Relaxed surfaces of Hf2HgN (Cmcm)

Miller indices refer to the conventional cell with roughly a = 3.2 Å, b = 17.6 Å, c = 4.5 Å. A slab's termination, or an adsorbate's site, needn't be the most stable one. Unless it was free, the lattice is the bulk crystal's, which may come from another functional.

A (010) slab (8 Hf, 4 Hg and 4 N atoms), relaxed in LDA:
16
Lattice="3.1893 0 0 0 4.451 0 0 0 30.8113" pbc="T T F"
Hg 0 1.113 7.498
Hf 1.595 3.338 8.692
N 0 3.338 10.177
Hf 0 1.113 10.387
Hf 1.595 3.338 11.708
N 1.595 1.113 11.93
Hf 0 1.113 13.42
Hg 1.595 3.338 14.589
Hg 1.595 1.113 16.222
Hf 0 3.338 17.391
N 1.595 3.338 18.882
Hf 1.595 1.113 19.104
Hf 0 3.338 20.424
N 0 1.113 20.634
Hf 1.595 1.113 22.119
Hg 0 3.338 23.313

A (150) slab (20 Hf, 10 Hg and 10 N atoms), relaxed in LDA:
40
Lattice="4.451 0 0 0 11.8193 0 0 0 25.5224" pbc="T T F"
Hg 1.113 4.509 7.503
N 3.338 0.649 7.907
Hf 1.113 0.489 8.017
Hf 3.338 2.757 8.034
N 1.113 10.145 8.03
Hf 1.113 8.007 8.284
Hf 3.338 10.337 8.286
Hg 3.338 6.03 8.402
Hg 1.113 2.63 9.9
Hf 3.338 0.678 10.27
Hf 1.113 10.185 10.308
N 1.113 7.983 10.414
N 3.338 10.284 10.448
Hf 1.113 5.804 10.549
Hf 3.338 8.083 10.514
Hg 3.338 3.899 10.931
Hg 1.113 0.456 12.231
Hf 1.113 8.003 12.607
Hf 3.338 10.34 12.594
N 1.113 5.799 12.746
N 3.338 8.172 12.777
Hf 1.113 3.63 12.929
Hf 3.338 5.968 12.916
Hg 3.338 1.696 13.292
Hg 1.113 10.072 14.592
Hf 1.113 5.888 15.008
Hf 3.338 8.167 14.973
N 1.113 3.686 15.075
N 3.338 5.988 15.109
Hf 3.338 3.786 15.214
Hf 1.113 1.474 15.253
Hg 3.338 11.341 15.622
Hg 1.113 7.94 17.12
Hf 1.113 3.634 17.236
Hf 3.338 5.964 17.238
Hf 3.338 1.662 17.506
N 3.338 3.825 17.492
Hf 1.113 11.213 17.488
N 1.113 1.503 17.615
Hg 3.338 9.462 18.019

A (001) slab (12 Hf, 6 Hg and 6 N atoms), relaxed in LDA:
24
Lattice="3.1893 0 0 -1.5947 8.7248 0 0 0 26.1276" pbc="T T F"
N 1.595 3.528 7.392
Hg 0 8.025 7.36
Hf 0 2.068 7.634
Hf 0 5.025 7.558
Hf 1.595 3.725 9.735
N 0 5.267 9.715
Hf 1.595 6.768 9.66
Hg 1.595 0.829 9.755
N 1.595 3.497 11.947
Hf 0 5.033 11.937
Hg 0 7.901 11.943
Hf 0 2.012 11.989
Hf 1.595 6.713 14.139
Hg 1.595 0.824 14.184
Hf 1.595 3.692 14.191
N 0 5.228 14.181
N 1.595 3.458 16.413
Hf 0 5 16.392
Hg 0 7.896 16.373
Hf 0 1.956 16.468
Hf 1.595 6.656 18.493
Hf 1.595 3.7 18.57
N 0 5.197 18.735
Hg 1.595 0.699 18.767

A (111) slab (16 Hf, 8 Hg and 8 N atoms), relaxed in LDA with the first 13 atoms held:
32
Lattice="5.4757 0 0 0.9288 8.8206 0 0 0 24.6239" pbc="T T F"
N 4.571 5.272 10.32
Hg 3.642 0.715 10.954
Hf 0.905 1.876 11.126
Hf 3.642 3.561 11.377
Hf 0.905 4.879 11.572
Hf 3.642 6.563 11.823
Hg 0.905 7.725 11.995
N 5.451 3.168 12.629
N 2.714 4.891 12.885
Hg 1.785 0.334 13.518
Hf 4.523 1.495 13.691
Hf 1.785 3.18 13.941
Hf 4.523 4.498 14.137
N 3.576 3.842 7.79
N 0.856 5.637 8.055
Hg 5.38 1 8.454
Hf 2.758 2.25 8.61
Hf 5.411 3.976 8.727
Hf 2.687 5.262 8.918
Hf 5.533 6.98 9.259
Hg 2.828 8.102 9.324
N 1.812 3.568 10.029
Hf 1.792 6.179 14.372
Hg 4.557 7.369 14.549
N 3.603 2.778 15.165
N 0.879 4.52 15.414
Hf 2.612 1.115 16.193
Hg 6.273 8.792 16.317
Hf 5.407 2.835 16.472
Hf 2.681 4.109 16.663
Hf 5.432 5.822 16.854
Hg 2.819 7 17.133

A (140) slab (32 Hf, 16 Hg and 16 N atoms), relaxed in LDA:
64
Lattice="4.451 0 0 0 21.6156 0 0 0 25.0764" pbc="T T F"
Hf 3.338 19.701 7.652
N 3.338 17.662 7.872
Hg 3.338 1.134 7.985
Hf 1.113 17.543 7.97
Hg 1.113 9.947 8.229
N 1.113 15.406 8.253
Hf 3.338 15.62 8.476
Hf 1.113 13.336 8.746
Hf 3.338 8.28 8.903
N 3.338 6.169 8.968
Hg 3.338 11.505 8.99
Hf 1.113 6.024 9.076
N 1.113 3.907 9.334
Hg 1.113 20.137 9.257
Hf 3.338 4.061 9.508
Hf 1.113 1.815 9.711
Hf 3.338 18.067 10.183
Hf 1.113 15.772 10.504
Hg 3.338 21.235 10.533
N 3.338 15.882 10.615
Hg 1.113 8.297 10.78
N 1.113 13.588 10.853
Hf 3.338 13.702 10.969
Hf 1.113 11.435 11.228
Hf 3.338 6.416 11.309
Hf 1.113 4.15 11.575
N 3.338 4.269 11.69
Hg 3.338 9.587 11.77
N 1.113 1.942 11.879
Hf 3.338 2.11 12.026
Hg 1.113 18.116 12.094
Hf 1.113 21.403 12.321
Hf 3.338 16.181 12.755
Hg 3.338 19.468 12.982
Hf 1.113 13.859 13.051
N 3.338 14.027 13.197
Hg 1.113 6.382 13.306
N 1.113 11.7 13.386
Hf 3.338 11.819 13.501
Hf 3.338 4.533 13.848
Hf 1.113 9.552 13.767
Hf 1.113 2.267 14.108
N 3.338 2.381 14.223
Hg 3.338 7.671 14.296
N 1.113 0.087 14.461
Hg 1.113 16.349 14.543
Hf 3.338 0.197 14.572
Hf 1.113 19.518 14.894
Hf 3.338 14.154 15.365
Hf 1.113 11.908 15.568
N 3.338 12.062 15.742
Hg 3.338 17.448 15.819
Hf 3.338 9.945 16
Hg 1.113 4.463 16.086
N 1.113 9.8 16.109
Hf 1.113 7.689 16.174
Hf 3.338 2.633 16.331
Hf 1.113 0.349 16.6
N 3.338 0.563 16.823
Hg 3.338 6.021 16.848
Hg 1.113 14.834 17.091
Hf 3.338 20.041 17.107
N 1.113 19.922 17.204
Hf 1.113 17.883 17.424

A (041) slab (16 Hf, 8 Hg and 8 N atoms), relaxed in LDA:
32
Lattice="3.1893 0 0 -1.5947 12.4647 0 0 0 26.8557" pbc="T T F"
Hf 0 2.765 7.606
Hf 1.595 5.426 7.938
Hg 0 7.812 8.374
N 1.595 1.589 8.536
Hg 0 10.569 8.856
N 0 4.405 8.981
Hf 0 0.555 9.569
Hf 1.595 3.331 10.061
Hf 0 5.877 10.642
Hf 1.595 8.635 10.899
Hg 0 11.059 11.636
N 1.595 4.805 11.756
N 0 7.622 12.009
Hg 1.595 1.329 12.058
Hf 0 3.777 12.819
Hf 1.595 6.571 13.141
Hf 0 9.073 13.715
Hf 1.595 11.866 14.036
Hg 1.595 1.85 14.798
N 1.595 8.022 14.847
N 0 10.838 15.099
Hg 1.595 4.585 15.22
Hf 0 7.008 15.956
Hf 1.595 9.766 16.213
Hf 0 12.312 16.795
Hf 0 2.624 17.287
N 1.595 11.239 17.874
Hg 1.595 5.075 18
N 1.595 1.59 18.32
Hg 1.595 7.831 18.482
Hf 0 10.218 18.918
Hf 0 0.414 19.25

A (101) slab (32 Hf, 16 Hg and 16 N atoms), relaxed in LDA:
64
Lattice="5.4757 0 0 0 17.4496 0 0 0 24.0737" pbc="T T F"
Hg 5.321 0.82 7.553
Hg 2.583 7.904 7.553
Hf 2.686 2.024 7.692
Hf 5.424 3.719 7.657
Hf 2.686 5.006 7.657
Hf 5.424 6.701 7.692
N 2.728 12.169 7.655
N 5.466 14.006 7.655
Hg 4.715 9.505 8.541
Hg 1.977 16.669 8.541
Hf 4.562 12.442 8.551
Hf 1.824 13.732 8.551
Hf 1.969 10.671 8.695
Hf 4.707 15.503 8.695
N 1.762 3.485 8.953
N 4.5 5.24 8.953
N 0.943 12.219 9.898
N 3.681 13.956 9.898
Hg 3.573 0.838 10.224
Hf 0.841 2.01 10.228
Hf 3.602 3.711 10.215
Hf 0.864 5.014 10.215
Hf 3.579 6.715 10.228
Hg 0.835 7.887 10.224
Hf 5.475 10.725 11.218
Hf 2.748 12.441 11.244
Hf 0.01 13.734 11.244
Hf 2.737 15.449 11.218
Hg 2.752 9.543 11.317
Hg 0.014 16.632 11.317
N 5.409 3.486 11.548
N 2.671 5.239 11.548
N 4.566 12.211 12.526
N 1.828 13.964 12.526
Hg 1.747 0.818 12.757
Hf 1.751 3.716 12.83
Hf 4.489 5.009 12.83
Hg 4.484 7.907 12.757
Hf 4.499 2 12.855
Hf 1.761 6.724 12.855
Hf 3.657 10.735 13.846
Hf 0.919 15.44 13.846
Hg 0.926 9.563 13.85
Hf 0.897 12.435 13.858
Hf 3.634 13.739 13.858
Hg 3.664 16.611 13.85
N 3.556 3.494 14.175
N 0.818 5.231 14.175
N 2.736 12.209 15.121
N 5.474 13.965 15.121
Hf 2.529 1.946 15.379
Hf 5.267 6.778 15.379
Hg 5.259 0.78 15.533
Hf 5.412 3.717 15.523
Hf 2.674 5.007 15.523
Hg 2.522 7.945 15.533
N 1.77 3.444 16.419
N 4.508 5.281 16.419
Hf 1.812 10.748 16.382
Hf 4.55 12.444 16.416
Hf 1.812 13.73 16.416
Hf 4.55 15.426 16.382
Hg 4.653 9.545 16.52
Hg 1.915 16.629 16.52

A (170) slab (24 Hf, 12 Hg and 12 N atoms), relaxed in LDA:
48
Lattice="4.451 0 0 0 14.1678 0 0 0 25.6078" pbc="T T F"
Hg 3.338 2.78 7.494
Hf 1.113 4.763 7.604
N 1.113 6.89 7.693
Hf 3.338 7.008 7.996
Hf 1.113 9.005 8.043
N 3.338 9.186 7.961
Hg 1.113 13.034 8.154
Hf 3.338 11.232 8.432
Hg 3.338 0.164 9.355
Hf 1.113 2.15 9.432
N 1.113 4.331 9.69
Hf 3.338 4.434 9.813
Hf 1.113 6.529 9.961
N 3.338 6.618 10.115
Hg 1.113 10.806 10.245
Hf 3.338 8.821 10.296
Hf 1.113 13.824 11.415
Hg 3.338 11.881 11.465
N 1.113 1.798 11.617
Hf 3.338 1.917 11.763
Hf 1.113 3.987 11.848
N 3.338 4.125 12.037
Hf 3.338 6.306 12.234
Hg 1.113 8.284 12.178
Hg 3.338 9.306 13.43
Hf 1.113 11.284 13.374
N 1.113 13.465 13.571
Hf 1.113 1.505 13.845
Hf 3.338 13.603 13.76
N 3.338 1.624 13.991
Hg 1.113 5.708 14.143
Hf 3.338 3.766 14.193
Hf 1.113 8.769 15.312
Hg 3.338 6.784 15.363
N 1.113 10.971 15.492
Hf 3.338 11.06 15.647
Hf 1.113 13.156 15.795
N 3.338 13.259 15.918
Hf 3.338 1.272 16.176
Hg 1.113 3.258 16.252
Hf 1.113 6.358 17.176
Hg 3.338 4.555 17.454
N 1.113 8.404 17.647
Hf 3.338 8.585 17.565
Hf 1.113 10.582 17.612
N 3.338 10.7 17.915
Hf 3.338 12.826 18.004
Hg 1.113 0.642 18.114

A (051) slab (32 Hf, 16 Hg and 16 N atoms), relaxed in LDA:
64
Lattice="3.1893 0 0 0 28.2804 0 0 0 27.0337" pbc="T T F"
Hf 0 2.309 7.601
Hf 1.595 4.984 7.655
Hg 0 7.431 7.947
N 1.595 1.234 8.639
N 0 4.08 8.806
Hf 1.595 18.188 8.988
Hf 0 20.845 9.048
Hg 1.595 23.259 9.188
Hg 1.595 26.058 9.335
Hf 0 0.302 9.773
Hf 1.595 3.12 9.988
N 0 17.119 10.041
N 1.595 19.937 10.203
Hf 0 5.698 10.321
Hf 1.595 8.454 10.299
Hg 0 10.894 10.534
Hg 0 13.699 10.705
Hf 1.595 16.193 11.169
Hf 0 19.002 11.399
N 1.595 4.738 11.538
N 0 7.56 11.489
Hf 0 24.354 11.582
Hf 1.595 21.577 11.688
Hg 1.595 26.859 12.032
Hg 1.595 1.336 12.177
Hf 0 3.835 12.696
Hf 1.595 6.649 12.723
N 1.595 23.48 12.805
Hf 1.595 12.004 12.882
N 0 20.644 12.936
Hf 0 9.217 12.959
Hg 0 14.526 13.434
Hg 0 17.257 13.6
N 0 11.139 14.098
Hf 0 22.566 14.074
N 1.595 8.304 14.228
Hf 1.595 19.779 14.151
Hf 1.595 25.134 14.311
Hf 0 27.948 14.337
Hg 1.595 2.167 14.857
Hg 1.595 4.924 15.002
Hf 1.595 10.206 15.345
Hf 0 7.429 15.451
N 0 24.223 15.544
N 1.595 27.046 15.496
Hf 0 12.782 15.635
Hf 1.595 15.59 15.865
Hg 0 18.084 16.329
Hg 0 20.889 16.5
Hf 1.595 23.329 16.735
Hf 0 26.085 16.713
N 1.595 11.846 16.831
Hf 1.595 0.382 17.046
N 0 14.664 16.993
Hf 0 3.201 17.26
Hg 1.595 5.726 17.699
Hg 1.595 8.524 17.846
Hf 0 10.938 17.985
Hf 1.595 13.595 18.046
N 0 27.703 18.228
N 1.595 2.269 18.395
Hg 0 24.353 19.087
Hf 0 1.193 19.433
Hf 1.595 26.799 19.379

A (131) slab (20 Hf, 10 Hg and 10 N atoms), relaxed in LDA:
40
Lattice="5.4757 0 0 -2.6893 9.5522 0 0 0 26.2974" pbc="T T F"
Hf 2.766 8.46 7.662
Hg 3.657 3.605 8.198
N 1.964 6.647 8.165
Hf 2.77 0.494 8.344
Hg 0.107 1.654 8.431
Hf 1.085 4.83 8.642
N -0.894 8.223 8.741
Hf -1.735 6.296 9.368
Hf 0.938 7.569 9.833
N 0.103 5.579 10.413
Hg 1.87 2.607 10.468
Hf -1.818 9.094 10.591
Hf -0.786 3.688 11.02
Hg 3.679 0.607 11.061
N 2.791 7.173 11.15
Hf 1.891 5.252 11.691
Hf -0.842 6.439 12.233
N 3.69 4.498 12.776
Hg -0.025 1.522 12.957
Hf 1.913 7.986 12.968
Hf 2.731 2.622 13.33
Hg -0.806 9.086 13.34
N 0.954 6.11 13.522
Hf 0.011 4.168 14.065
Hf 2.753 5.356 14.607
N 1.853 3.435 15.148
Hg 3.654 0.449 15.236
Hf -0.046 6.919 15.277
Hf 0.986 1.514 15.706
Hg 2.774 8.001 15.829
N -0.935 5.028 15.885
Hf 3.706 3.038 16.465
Hf 0.904 4.312 16.929
N 0.062 2.384 17.556
Hf 3.559 5.777 17.656
Hg -0.939 8.954 17.867
Hf 4.563 0.561 17.954
N 2.68 3.961 18.133
Hg 0.987 7.002 18.1
Hf 1.878 2.148 18.636

A (031) slab (24 Hf, 12 Hg and 12 N atoms), relaxed in LDA:
48
Lattice="3.1893 0 0 0 21.9726 0 0 0 26.4139" pbc="T T F"
Hf 0 3.273 7.604
Hg 1.595 20.302 8.234
Hf 1.595 5.9 8.285
N 1.595 1.969 8.359
Hg 0 8.223 9.067
N 0 4.751 9.173
Hf 0 0.823 9.254
Hf 1.595 15.771 9.356
Hf 0 18.341 9.936
Hg 0 10.898 10.022
Hf 1.595 3.533 10.097
N 0 14.451 10.087
N 1.595 17.178 10.941
Hf 0 5.991 11.02
Hf 1.595 13.28 10.955
Hg 1.595 20.613 11.068
Hf 1.595 8.697 11.676
Hg 1.595 1.288 11.813
Hf 0 15.956 11.876
N 1.595 4.775 11.968
N 0 7.537 12.631
Hf 1.595 18.348 12.825
Hf 0 3.611 12.871
Hg 0 11.005 12.867
Hg 0 13.672 13.547
Hf 0 21.066 13.543
Hf 1.595 6.329 13.589
N 0 17.141 13.783
N 1.595 19.903 14.446
Hf 0 8.722 14.538
Hg 1.595 1.417 14.601
Hf 1.595 15.981 14.738
Hg 1.595 4.064 15.346
Hf 0 18.687 15.394
N 1.595 7.499 15.473
Hf 1.595 11.398 15.459
N 0 10.227 16.327
Hf 1.595 21.144 16.317
Hg 0 13.78 16.392
Hf 0 6.336 16.477
Hf 1.595 8.906 17.058
Hf 0 1.882 17.16
N 0 19.927 17.24
Hg 0 16.454 17.347
N 1.595 0.736 18.055
Hf 1.595 18.777 18.129
Hg 1.595 4.376 18.18
Hf 0 21.404 18.809

A (130) slab (16 Hf, 8 Hg and 8 N atoms), relaxed in LDA:
32
Lattice="4.451 0 0 0 9.9503 0 0 0 25.3984" pbc="T T F"
Hg 3.338 2.632 7.731
Hf 3.338 9.565 7.678
N 3.338 7.566 8.127
Hf 1.113 7.466 8.245
N 1.113 5.416 8.801
Hf 3.338 5.578 8.926
Hg 1.113 0.239 9.219
Hf 1.113 3.4 9.424
Hf 3.338 8.231 10.388
Hg 3.338 1.389 10.465
Hf 1.113 5.991 10.955
N 3.338 6.119 11.037
N 1.113 3.837 11.552
Hf 3.338 4.016 11.67
Hf 1.113 1.76 12.252
Hg 1.113 8.485 12.292
Hf 3.338 6.657 13.147
Hg 3.338 9.883 13.106
Hf 1.113 4.401 13.728
N 3.338 4.58 13.846
N 1.113 2.298 14.362
Hf 3.338 2.426 14.444
Hg 1.113 7.028 14.933
Hf 1.113 0.186 15.01
Hf 3.338 5.017 15.974
Hg 3.338 8.178 16.179
Hf 1.113 2.839 16.472
N 3.338 3 16.597
Hf 3.338 0.951 17.153
N 1.113 0.851 17.272
Hg 1.113 5.785 17.668
Hf 1.113 8.802 17.72
